Relaxed structures from a DFT study of interstitial Al at the Frank partial of interstitial type in Si (Fd-3m)

They can include metastable forms and reference structures, such as a clean host or a free molecule. Learned potentials proposed many of the starting structures, and made any amorphous part.

The defect in the dipole's cell (AlSi624, charge +1), relaxed in r2SCAN:
625
Lattice="20.0514 -20.3168 -0.0005 20.2121 20.3168 -0.0013 0 0 15.3992" pbc="T T T"
Si 25.359 -12.393 0.021
Si 18.648 -9.757 0.018
Si 14.121 -9.155 0.002
Si 20.896 -9.012 0.04
Si 14.133 -6.766 0.042
Si 25.55 6.794 0.044
Si 18.796 9.02 0.039
Si 25.577 9.186 0.002
Si 21.043 9.771 0.017
Si 14.338 12.397 0.022
Si 25.372 -10.05 0.06
Si 27.657 -9.522 0.104
Si 27.652 -7.14 0.122
Si 20.916 -6.663 0.079
Si 29.919 -6.567 0.134
Si 23.194 -5.979 0.102
Si 16.367 -5.897 0.067
Si 23.227 -3.606 0.141
Si 16.377 -3.518 0.118
Si 11.797 -2.811 0.12
Si 18.654 -2.739 0.13
Si 21.019 2.749 0.132
Si 27.85 2.879 0.142
Si 23.293 3.534 0.125
Si 16.445 3.604 0.141
Si 23.318 5.914 0.067
Si 16.49 5.98 0.1
Si 9.775 6.562 0.132
Si 18.768 6.67 0.079
Si 12.039 7.142 0.12
Si 12.037 9.524 0.104
Si 14.321 10.054 0.059
Si 29.94 -4.17 0.187
Si 25.512 -2.907 0.172
Si 18.699 -0.367 0.194
Si 20.972 0.377 0.196
Si 14.16 2.894 0.168
Si 9.757 4.165 0.177
Si 25.479 -0.493 0.292
Si 14.17 0.473 0.28
Si 11.911 -0.295 0.425
Si 27.724 0.262 0.483
Si 8.302 -1.34 1.472
Si 31.39 1.357 1.469
Si 6.014 -1.136 1.597
Si 33.677 1.147 1.598
Si 35.85 -1.948 1.737
Si 33.739 -1.114 1.664
Si 5.956 1.125 1.655
Si 3.847 1.956 1.739
Si 37.831 1.982 1.74
Si 22.093 18.349 1.732
Si 19.762 -19.148 1.754
Si 17.568 -15.993 1.838
Si 6.386 -4.768 1.84
Si 8.503 -3.635 1.839
Si 31.189 3.654 1.833
Si 33.31 4.788 1.838
Si 22.133 16.008 1.834
Si 19.947 19.158 1.75
Si 24.12 -16.061 1.869
Si 19.762 -15.201 1.855
Si 26.442 -13.252 1.945
Si 13.081 -13.202 1.865
Si 19.757 -12.871 1.898
Si 15.266 -12.229 1.887
Si 21.991 -12.144 1.92
Si 15.272 -9.871 1.925
Si 10.809 -9.571 1.889
Si 17.501 -9.018 1.947
Si 10.855 -7.193 1.887
Si 33.334 -4.738 1.903
Si 35.628 -4.248 1.868
Si 6.364 4.74 1.898
Si 28.844 7.211 1.883
Si 22.191 9.033 1.946
Si 28.889 9.592 1.885
Si 24.418 9.891 1.924
Si 17.706 12.152 1.92
Si 24.429 12.248 1.885
Si 19.94 12.883 1.897
Si 26.613 13.223 1.864
Si 13.252 13.253 1.947
Si 19.939 15.214 1.854
Si 28.739 -10.441 2.033
Si 22.009 -9.809 1.962
Si 24.285 -9.184 1.987
Si 31.001 -7.497 2.045
Si 24.303 -6.822 2.023
Si 17.515 -6.657 1.988
Si 12.976 -6.03 1.97
Si 19.777 -5.884 2.008
Si 12.964 -3.594 2.035
Si 19.908 5.894 2.008
Si 26.717 6.061 1.967
Si 13.105 6.207 2.048
Si 22.169 6.671 1.989
Si 15.384 6.827 2.022
Si 8.694 7.497 2.042
Si 15.408 9.19 1.986
Si 17.683 9.818 1.961
Si 10.954 10.441 2.033
Si 26.584 -6.207 2.05
Si 26.616 -3.801 2.087
Si 19.805 -3.521 2.051
Si 28.897 -3.169 2.146
Si 22.091 -2.792 2.071
Si 15.223 -2.736 2.05
Si 22.107 -0.415 2.129
Si 17.562 0.422 2.126
Si 24.439 2.74 2.057
Si 17.586 2.798 2.069
Si 10.789 3.157 2.136
Si 19.871 3.53 2.052
Si 26.685 3.623 2.081
Si 13.067 3.801 2.083
Si 15.298 -0.341 2.178
Si 24.37 0.345 2.188
Si 10.876 0.719 2.424
Si 28.813 -0.737 2.451
Si 8.828 -0.07 3.334
Si 30.864 0.08 3.331
Si 5.039 -1.928 3.545
Si 34.654 1.941 3.545
Si 32.534 -1.588 3.578
Si 2.885 -1.159 3.647
Si 36.809 1.17 3.644
Si 7.157 1.596 3.574
Si 20.769 -18.342 3.683
Si 36.847 -1.143 3.662
Si 2.853 1.154 3.665
Si 18.933 18.353 3.678
Si 20.836 -16 3.775
Si 23.052 -15.262 3.797
Si 16.47 -15.227 3.766
Si 16.432 -12.905 3.808
Si 23.08 -12.949 3.842
Si 18.645 -12.099 3.826
Si 11.954 -10.231 3.815
Si 9.706 -6.541 3.801
Si 5.183 -4.217 3.755
Si 9.726 -4.151 3.787
Si 32.246 -3.875 3.82
Si 7.446 3.881 3.819
Si 29.963 4.166 3.785
Si 34.513 4.231 3.753
Si 29.988 6.558 3.8
Si 32.122 7.721 3.794
Si 27.74 10.247 3.812
Si 21.05 12.112 3.825
Si 27.785 12.612 3.792
Si 23.262 12.922 3.806
Si 16.615 12.958 3.841
Si 23.227 15.242 3.765
Si 16.646 15.271 3.797
Si 18.861 16.011 3.773
Si 25.359 -12.393 3.871
Si 25.372 -10.05 3.909
Si 18.648 -9.758 3.868
Si 14.115 -9.164 3.853
Si 20.896 -9.01 3.889
Si 14.131 -6.772 3.892
Si 20.918 -6.66 3.929
Si 16.365 -5.9 3.917
Si 23.322 5.912 3.915
Si 18.768 6.67 3.929
Si 25.556 6.793 3.89
Si 18.795 9.02 3.889
Si 25.577 9.184 3.851
Si 21.043 9.771 3.867
Si 14.321 10.055 3.91
Si 14.337 12.397 3.872
Si 27.656 -9.521 3.954
Si 27.652 -7.14 3.971
Si 29.918 -6.565 3.986
Si 23.197 -5.973 3.951
Si 29.936 -4.17 4.034
Si 23.237 -3.597 3.991
Si 16.376 -3.52 3.968
Si 25.523 -2.889 4.021
Si 11.796 -2.812 3.97
Si 18.654 -2.74 3.979
Si 18.7 -0.368 4.044
Si 20.973 0.377 4.046
Si 21.021 2.749 3.982
Si 27.895 2.821 3.978
Si 14.159 2.894 4.018
Si 23.296 3.531 3.974
Si 16.443 3.605 3.99
Si 9.757 4.165 4.027
Si 16.49 5.98 3.95
Si 9.776 6.561 3.982
Si 12.039 7.142 3.97
Si 12.037 9.523 3.954
Si 25.51 -0.468 4.134
Si 14.169 0.473 4.13
Si 11.911 -0.295 4.275
Si 27.769 0.302 4.285
Si 8.303 -1.339 5.322
Si 31.389 1.352 5.322
Si 6.015 -1.136 5.447
Si 33.677 1.147 5.447
Si 33.739 -1.115 5.505
Si 5.96 1.125 5.505
Si 19.75 -19.147 5.598
Si 35.848 -1.947 5.587
Si 3.852 1.957 5.588
Si 37.814 1.98 5.58
Si 22.091 18.35 5.581
Si 19.944 19.159 5.598
Si 24.121 -16.061 5.719
Si 17.565 -15.995 5.684
Si 19.76 -15.203 5.703
Si 13.081 -13.207 5.715
Si 19.755 -12.872 5.747
Si 15.264 -12.23 5.736
Si 10.807 -9.574 5.739
Si 10.854 -7.195 5.736
Si 6.387 -4.769 5.689
Si 33.332 -4.732 5.747
Si 35.627 -4.247 5.718
Si 8.504 -3.635 5.689
Si 31.189 3.649 5.685
Si 6.364 4.74 5.748
Si 33.307 4.784 5.686
Si 28.837 7.213 5.734
Si 28.886 9.592 5.737
Si 24.429 12.249 5.734
Si 19.939 12.884 5.746
Si 26.614 13.222 5.714
Si 19.938 15.215 5.703
Si 22.131 16.009 5.683
Si 26.443 -13.252 5.795
Si 21.99 -12.144 5.769
Si 15.272 -9.873 5.774
Si 22.009 -9.809 5.811
Si 24.285 -9.183 5.836
Si 17.5 -9.018 5.796
Si 17.515 -6.657 5.838
Si 12.975 -6.032 5.82
Si 26.715 6.05 5.816
Si 22.172 6.67 5.836
Si 22.192 9.032 5.794
Si 15.408 9.19 5.836
Si 17.682 9.819 5.81
Si 24.418 9.894 5.771
Si 17.705 12.154 5.768
Si 13.251 13.258 5.795
Si 28.74 -10.44 5.882
Si 31.002 -7.498 5.893
Si 24.305 -6.82 5.872
Si 26.585 -6.203 5.898
Si 19.777 -5.883 5.857
Si 26.62 -3.795 5.934
Si 12.963 -3.595 5.885
Si 19.807 -3.52 5.9
Si 22.094 -2.789 5.919
Si 15.222 -2.737 5.9
Si 24.459 2.747 5.9
Si 17.584 2.798 5.918
Si 19.868 3.53 5.899
Si 26.719 3.611 5.884
Si 13.066 3.801 5.933
Si 19.91 5.893 5.856
Si 13.105 6.207 5.898
Si 15.384 6.827 5.872
Si 8.694 7.497 5.892
Si 10.955 10.441 5.883
Si 28.898 -3.153 5.988
Si 22.116 -0.413 5.976
Si 15.296 -0.342 6.027
Si 17.56 0.421 5.975
Si 24.382 0.351 6.03
Si 10.789 3.157 5.986
Si 28.812 -0.712 6.282
Si 10.877 0.719 6.274
Si 8.828 -0.07 7.185
Si 30.865 0.077 7.184
Si 5.039 -1.927 7.393
Si 32.537 -1.588 7.424
Si 7.157 1.596 7.426
Si 34.657 1.941 7.393
Si 20.767 -18.342 7.525
Si 2.884 -1.159 7.496
Si 36.847 -1.143 7.51
Si 2.852 1.154 7.511
Si 36.812 1.17 7.495
Si 18.933 18.354 7.528
Si 20.836 -16 7.623
Si 23.052 -15.262 7.646
Si 16.471 -15.226 7.614
Si 5.183 -4.217 7.604
Si 9.726 -4.15 7.637
Si 29.963 4.169 7.632
Si 34.515 4.231 7.6
Si 29.988 6.56 7.647
Si 32.123 7.721 7.642
Si 27.784 12.613 7.644
Si 23.227 15.243 7.613
Si 16.646 15.271 7.645
Si 18.862 16.011 7.623
Si 16.432 -12.905 7.657
Si 23.08 -12.949 7.691
Si 25.359 -12.392 7.72
Si 18.645 -12.098 7.675
Si 11.954 -10.231 7.665
Si 18.648 -9.758 7.717
Si 14.115 -9.164 7.702
Si 20.897 -9.01 7.739
Si 14.131 -6.772 7.741
Si 9.706 -6.54 7.651
Si 32.248 -3.874 7.669
Si 7.446 3.881 7.67
Si 25.553 6.797 7.733
Si 18.795 9.021 7.738
Si 25.575 9.188 7.698
Si 21.043 9.771 7.716
Si 27.74 10.248 7.664
Si 21.05 12.112 7.674
Si 14.337 12.399 7.72
Si 23.261 12.922 7.655
Si 16.615 12.958 7.691
Si 25.372 -10.049 7.758
Si 27.657 -9.521 7.803
Si 27.653 -7.139 7.819
Si 20.919 -6.659 7.779
Si 29.917 -6.561 7.83
Si 23.198 -5.972 7.8
Si 16.365 -5.9 7.766
Si 23.237 -3.596 7.84
Si 16.376 -3.52 7.817
Si 11.796 -2.812 7.819
Si 18.654 -2.74 7.828
Si 21.021 2.749 7.825
Si 27.893 2.829 7.814
Si 23.297 3.532 7.811
Si 16.443 3.604 7.84
Si 23.321 5.914 7.765
Si 16.49 5.98 7.799
Si 9.776 6.562 7.832
Si 18.768 6.67 7.777
Si 12.04 7.142 7.82
Si 12.038 9.523 7.803
Si 14.321 10.056 7.759
Si 29.937 -4.165 7.873
Si 25.524 -2.888 7.867
Si 18.699 -0.368 7.891
Si 20.972 0.377 7.889
Si 14.159 2.894 7.868
Si 9.757 4.165 7.877
Si 25.512 -0.466 7.981
Si 14.17 0.473 7.98
Si 11.911 -0.295 8.124
Si 27.77 0.31 8.127
Si 8.302 -1.339 9.171
Si 31.391 1.354 9.171
Si 6.014 -1.136 9.296
Si 33.679 1.146 9.294
Si 19.76 -19.147 9.445
Si 35.851 -1.948 9.436
Si 33.742 -1.115 9.351
Si 5.956 1.125 9.354
Si 3.847 1.956 9.437
Si 37.829 1.982 9.423
Si 22.092 18.349 9.43
Si 19.946 19.159 9.447
Si 17.568 -15.993 9.531
Si 6.386 -4.767 9.538
Si 8.503 -3.635 9.538
Si 31.194 3.651 9.53
Si 33.312 4.786 9.534
Si 22.133 16.008 9.534
Si 24.12 -16.061 9.568
Si 19.762 -15.202 9.552
Si 26.442 -13.252 9.644
Si 13.081 -13.204 9.564
Si 19.757 -12.871 9.595
Si 15.265 -12.229 9.585
Si 21.991 -12.144 9.618
Si 15.272 -9.872 9.624
Si 10.81 -9.57 9.589
Si 17.501 -9.018 9.645
Si 10.855 -7.192 9.585
Si 33.334 -4.734 9.594
Si 35.628 -4.248 9.568
Si 6.364 4.74 9.598
Si 28.843 7.213 9.584
Si 22.19 9.033 9.644
Si 28.889 9.594 9.589
Si 24.417 9.895 9.619
Si 17.706 12.153 9.617
Si 24.429 12.25 9.583
Si 19.94 12.883 9.596
Si 26.612 13.224 9.563
Si 13.252 13.257 9.644
Si 19.939 15.214 9.552
Si 28.739 -10.44 9.731
Si 22.01 -9.809 9.66
Si 24.285 -9.183 9.685
Si 31.002 -7.496 9.739
Si 24.304 -6.82 9.721
Si 17.515 -6.657 9.687
Si 26.585 -6.204 9.747
Si 12.976 -6.03 9.669
Si 19.777 -5.884 9.706
Si 12.964 -3.594 9.734
Si 19.805 -3.52 9.749
Si 15.223 -2.736 9.749
Si 24.441 2.747 9.743
Si 19.872 3.53 9.747
Si 26.685 3.641 9.688
Si 19.908 5.894 9.705
Si 26.712 6.072 9.661
Si 13.105 6.207 9.748
Si 22.169 6.672 9.684
Si 15.385 6.827 9.721
Si 8.694 7.497 9.742
Si 15.408 9.19 9.685
Si 17.683 9.818 9.66
Si 10.955 10.441 9.731
Si 26.617 -3.796 9.781
Si 28.9 -3.163 9.831
Si 22.092 -2.791 9.767
Si 22.106 -0.414 9.822
Si 17.563 0.422 9.824
Si 17.586 2.798 9.767
Si 10.789 3.157 9.836
Si 13.067 3.8 9.783
Si 15.298 -0.341 9.877
Si 24.367 0.351 9.867
Si 28.823 -0.718 10.123
Si 10.876 0.719 10.123
Si 8.827 -0.07 11.034
Si 30.877 0.069 11.027
Si 5.038 -1.927 11.243
Si 34.682 1.952 11.222
Si 32.548 -1.594 11.273
Si 2.884 -1.159 11.346
Si 36.831 1.171 11.337
Si 7.155 1.596 11.274
Si 20.766 -18.342 11.378
Si 36.85 -1.143 11.359
Si 2.85 1.154 11.362
Si 34.522 4.238 11.446
Si 18.936 18.353 11.377
Si 20.835 -16 11.473
Si 23.051 -15.262 11.496
Si 16.478 -15.223 11.463
Si 16.436 -12.902 11.505
Si 23.08 -12.949 11.541
Si 18.648 -12.097 11.524
Si 11.957 -10.222 11.515
Si 9.706 -6.538 11.5
Si 5.183 -4.217 11.455
Si 9.726 -4.149 11.486
Si 32.253 -3.88 11.52
Si 7.445 3.881 11.519
Si 29.972 4.184 11.477
Si 29.994 6.573 11.506
Si 32.128 7.732 11.493
Si 25.575 9.193 11.546
Si 27.738 10.254 11.511
Si 21.05 12.112 11.524
Si 27.784 12.617 11.492
Si 23.262 12.921 11.506
Si 16.617 12.955 11.54
Si 23.227 15.242 11.464
Si 16.649 15.269 11.494
Si 18.864 16.011 11.473
Si 25.359 -12.393 11.57
Si 25.372 -10.049 11.608
Si 18.649 -9.758 11.566
Si 14.118 -9.159 11.552
Si 20.896 -9.012 11.588
Si 14.132 -6.769 11.591
Si 20.916 -6.662 11.628
Si 23.194 -5.979 11.649
Si 16.366 -5.898 11.616
Si 27.839 2.866 11.644
Si 23.318 5.916 11.613
Si 16.49 5.98 11.65
Si 18.768 6.67 11.628
Si 25.547 6.803 11.579
Si 18.796 9.02 11.588
Si 21.043 9.771 11.566
Si 14.321 10.054 11.608
Si 14.338 12.396 11.568
Si 27.657 -9.522 11.652
Si 27.652 -7.14 11.668
Si 29.918 -6.569 11.68
Si 29.941 -4.172 11.714
Si 23.226 -3.605 11.691
Si 16.377 -3.518 11.667
Si 25.512 -2.908 11.717
Si 11.797 -2.811 11.669
Si 18.654 -2.739 11.678
Si 18.701 -0.367 11.742
Si 20.974 0.378 11.742
Si 21.021 2.749 11.676
Si 14.16 2.894 11.717
Si 23.295 3.536 11.662
Si 16.445 3.604 11.69
Si 9.757 4.165 11.727
Si 9.775 6.562 11.682
Si 12.039 7.142 11.669
Si 12.037 9.524 11.653
Si 25.453 -0.493 11.829
Si 14.17 0.473 11.829
Si 27.698 0.277 11.924
Si 11.911 -0.295 11.974
Si 8.302 -1.339 13.022
Si 31.533 1.347 13.001
Si 6.014 -1.136 13.146
Si 33.751 -1.132 13.203
Si 5.957 1.125 13.205
Si 33.807 1.131 13.157
Si 19.755 -19.147 13.298
Si 35.863 -1.957 13.287
Si 3.848 1.957 13.288
Si 37.822 1.983 13.28
Si 22.092 18.349 13.281
Si 19.945 19.159 13.299
Si 24.12 -16.061 13.418
Si 17.567 -15.993 13.384
Si 19.762 -15.202 13.403
Si 13.1 -13.17 13.413
Si 19.756 -12.871 13.446
Si 15.282 -12.214 13.435
Si 10.808 -9.567 13.438
Si 10.855 -7.19 13.435
Si 6.386 -4.768 13.389
Si 33.338 -4.742 13.444
Si 35.634 -4.255 13.418
Si 8.504 -3.635 13.389
Si 31.241 3.681 13.377
Si 6.363 4.74 13.447
Si 33.353 4.827 13.387
Si 28.832 7.227 13.431
Si 28.885 9.603 13.435
Si 24.43 12.248 13.435
Si 19.94 12.883 13.446
Si 26.613 13.223 13.414
Si 19.939 15.214 13.403
Si 22.132 16.008 13.384
Si 26.442 -13.251 13.494
Si 21.99 -12.144 13.469
Si 15.279 -9.86 13.473
Si 22.009 -9.81 13.51
Si 24.285 -9.185 13.536
Si 17.506 -9.012 13.495
Si 17.517 -6.652 13.537
Si 12.976 -6.028 13.519
Si 26.698 6.078 13.511
Si 22.17 6.671 13.536
Si 22.191 9.033 13.495
Si 15.408 9.19 13.535
Si 17.683 9.818 13.51
Si 24.419 9.891 13.472
Si 17.706 12.153 13.468
Si 13.254 13.251 13.493
Si 28.739 -10.44 13.581
Si 31.002 -7.497 13.592
Si 24.302 -6.823 13.572
Si 26.585 -6.211 13.598
Si 19.779 -5.881 13.557
Si 26.605 -3.804 13.635
Si 12.964 -3.593 13.584
Si 19.805 -3.518 13.599
Si 22.091 -2.79 13.619
Si 15.224 -2.736 13.599
Al 29.161 1.863 13.639
Si 17.587 2.798 13.618
Si 24.433 2.753 13.601
Si 19.873 3.53 13.599
Si 26.663 3.654 13.582
Si 13.067 3.801 13.633
Si 19.909 5.894 13.556
Si 13.105 6.208 13.597
Si 15.385 6.827 13.571
Si 8.694 7.497 13.592
Si 10.955 10.441 13.582
Si 28.897 -3.205 13.681
Si 22.108 -0.413 13.678
Si 15.298 -0.341 13.727
Si 17.563 0.422 13.675
Si 24.37 0.351 13.738
Si 10.79 3.157 13.686
Si 28.785 -0.755 14.022
Si 10.876 0.719 13.974
Si 8.827 -0.07 14.884
Si 30.896 0.067 14.866
Si 5.038 -1.927 15.093
Si 32.561 -1.614 15.129
Si 7.156 1.596 15.125
Si 34.69 1.955 15.122
Si 20.765 -18.342 15.229
Si 2.884 -1.159 15.196
Si 36.85 -1.144 15.213
Si 2.85 1.154 15.212
Si 36.836 1.17 15.204
Si 18.936 18.353 15.229
Si 20.835 -16 15.324
Si 23.051 -15.262 15.346
Si 16.48 -15.221 15.317
Si 5.183 -4.217 15.305
Si 9.726 -4.15 15.337
Si 29.96 4.21 15.34
Si 34.523 4.242 15.309
Si 30.004 6.596 15.337
Si 32.136 7.743 15.339
Si 27.784 12.615 15.344
Si 23.227 15.242 15.314
Si 16.649 15.268 15.349
Si 18.864 16.01 15.324
Si 16.436 -12.901 15.359
Si 23.08 -12.949 15.391
Si 18.648 -12.097 15.376
Si 11.96 -10.215 15.363
Si 9.706 -6.539 15.351
Si 32.254 -3.895 15.369
Si 7.445 3.881 15.369
Si 27.738 10.251 15.364
Si 21.05 12.111 15.375
Si 23.262 12.921 15.356
Si 16.617 12.955 15.392
